Relaxed structures: P-3m1 MgBr2(0001) on Cmcm InI(111)

7 cells of MgBr2(0001) on 2 of InI(111), with [1-100] along [10-1]; the film is strained by +2.1% and −2.3% in the plane and +0.6% along its normal. The learned potential PET-MAD placed the film on the substrate, for up to three pairs of terminations. DFT then relaxed up to 6 Å on each side of the interface, with the rest of the substrate held and the rest of the film rigid, and the same atoms of each slab alone.

The interface (42 Br, 28 I, 28 In and 21 Mg atoms), relaxed in r2SCAN+rVV10:
119
Lattice="6.7627 0 0 3.2817 13.073 0 0 0 53.76" pbc="T T F"
In 1.951 0.088 7.372
I 5.193 0.666 7.404
In 6.974 6.624 7.372
I 3.452 7.203 7.404
I 1.822 3.262 8.088
I 6.844 9.798 8.088
In 5.273 3.67 8.32
In 3.533 10.206 8.32
In 3.583 5.823 10.363
In 8.605 12.36 10.363
I 6.965 6.407 10.624
I 5.224 12.943 10.624
I 5.346 2.374 11.312
I 3.606 8.91 11.312
In 1.987 3.032 11.419
In 7.009 9.568 11.419
In 7.185 4.93 13.76
In 5.444 11.467 13.76
I 3.803 5.498 13.912
I 8.825 12.035 13.912
I 2.162 1.492 14.589
I 7.185 8.029 14.589
In 5.544 2.061 14.741
In 3.803 8.597 14.741
In 3.903 4.056 17.025
In 8.925 10.593 17.025
I 7.284 4.625 17.177
I 5.544 11.161 17.177
I 5.643 0.619 17.854
I 3.903 7.155 17.854
In 2.262 1.187 18.006
In 7.284 7.723 18.006
In 7.384 3.182 20.29
In 5.643 9.719 20.29
I 4.003 3.751 20.442
I 9.025 10.287 20.442
I 7.384 6.281 21.119
I 5.643 12.818 21.119
In 5.743 0.313 21.271
In 4.003 6.849 21.271
In 4.183 2.258 23.627
In 2.443 8.78 23.645
I 0.809 2.881 23.701
I 5.837 9.412 23.729
I 4.217 5.41 24.412
I 9.22 11.946 24.375
In 7.587 5.97 24.589
In 5.81 12.51 24.577
In 0.928 1.541 26.708
In 5.95 8.112 26.737
I 4.337 2.008 26.989
I 2.514 8.563 26.998
I 7.786 4.53 27.5
I 5.861 11.106 27.542
In 4.268 5.192 27.647
In 9.116 11.778 27.6
Br 6.911 1.735 30.843
Br 3.499 3.609 30.896
Br 3.473 7.326 30.918
Br 6.855 9.182 30.906
Br 3.462 11.041 30.909
Br 6.838 12.941 30.876
Br 6.838 5.492 30.961
Mg 4.663 1.729 32.372
Mg 1.246 3.6 32.392
Mg 4.61 5.472 32.445
Mg 7.989 7.342 32.439
Mg 4.609 9.187 32.421
Mg 7.963 11.068 32.399
Mg 4.582 12.945 32.367
Br 2.405 1.733 33.878
Br 5.769 3.578 33.904
Br 2.368 5.458 33.926
Br 5.736 7.345 33.948
Br 2.351 9.213 33.921
Br 5.723 11.084 33.894
Br 9.098 12.945 33.878
Br 6.974 1.75 37.164
Br 3.579 3.618 37.164
Br 6.946 5.485 37.164
Br 3.55 7.353 37.164
Br 6.917 9.22 37.164
Br 3.522 11.088 37.164
Br 6.889 12.955 37.164
Mg 4.724 1.752 38.664
Mg 1.328 3.619 38.664
Mg 4.695 5.487 38.664
Mg 8.062 7.354 38.664
Mg 4.667 9.222 38.664
Mg 8.034 11.089 38.664
Mg 4.638 12.957 38.664
Br 2.471 1.752 40.164
Br 5.838 3.619 40.164
Br 2.443 5.487 40.164
Br 5.81 7.355 40.164
Br 2.414 9.222 40.164
Br 5.781 11.09 40.164
Br 9.149 12.957 40.164
Br 7.01 1.756 43.45
Br 3.614 3.624 43.45
Br 6.981 5.491 43.45
Br 3.586 7.359 43.45
Br 6.953 9.226 43.45
Br 3.557 11.094 43.45
Br 6.924 12.962 43.45
Mg 4.759 1.76 44.95
Mg 1.363 3.627 44.95
Mg 4.73 5.495 44.95
Mg 8.098 7.362 44.95
Mg 4.702 9.23 44.95
Mg 8.069 11.098 44.95
Mg 4.673 12.965 44.95
Br 2.513 1.761 46.457
Br 5.88 3.629 46.457
Br 2.484 5.497 46.457
Br 5.851 7.364 46.457
Br 2.456 9.232 46.457
Br 5.823 11.099 46.457
Br 9.19 12.967 46.457

The strained slab of P-3m1 MgBr2(0001) alone (42 Br and 21 Mg atoms), relaxed in r2SCAN+rVV10:
63
Lattice="6.7627 0 0 3.2817 13.073 0 0 0 28.8" pbc="T T F"
Br 6.897 1.721 6.628
Br 3.504 3.588 6.628
Br 6.87 5.455 6.629
Br 3.473 7.322 6.63
Br 6.838 9.192 6.63
Br 3.446 11.059 6.631
Br 6.814 12.926 6.63
Mg 4.648 1.726 8.136
Mg 1.254 3.593 8.134
Mg 4.62 5.46 8.136
Mg 7.985 7.329 8.135
Mg 4.589 9.194 8.137
Mg 7.957 11.062 8.138
Mg 4.562 12.932 8.137
Br 2.404 1.727 9.636
Br 5.773 3.594 9.636
Br 2.374 5.462 9.634
Br 5.741 7.328 9.636
Br 2.345 9.195 9.637
Br 5.711 11.063 9.636
Br 9.08 12.931 9.636
Br 6.993 1.746 12.879
Br 3.598 3.613 12.879
Br 6.965 5.481 12.879
Br 3.569 7.348 12.879
Br 6.936 9.216 12.879
Br 3.541 11.084 12.879
Br 6.908 12.951 12.879
Mg 4.742 1.748 14.379
Mg 1.347 3.615 14.379
Mg 4.714 5.483 14.379
Mg 8.081 7.35 14.379
Mg 4.685 9.218 14.379
Mg 8.053 11.085 14.379
Mg 4.657 12.953 14.379
Br 2.49 1.748 15.879
Br 5.857 3.615 15.879
Br 2.462 5.483 15.879
Br 5.829 7.35 15.879
Br 2.433 9.218 15.879
Br 5.8 11.086 15.879
Br 9.167 12.953 15.879
Br 7.029 1.752 19.164
Br 3.633 3.62 19.164
Br 7 5.487 19.164
Br 3.604 7.355 19.164
Br 6.972 9.222 19.164
Br 3.576 11.09 19.164
Br 6.943 12.957 19.164
Mg 4.778 1.756 20.664
Mg 1.382 3.623 20.664
Mg 4.749 5.491 20.664
Mg 8.116 7.358 20.664
Mg 4.721 9.226 20.664
Mg 8.088 11.094 20.664
Mg 4.692 12.961 20.664
Br 2.531 1.757 22.172
Br 5.899 3.625 22.172
Br 2.503 5.492 22.172
Br 5.87 7.36 22.172
Br 2.474 9.227 22.172
Br 5.842 11.095 22.172
Br 9.209 12.963 22.172
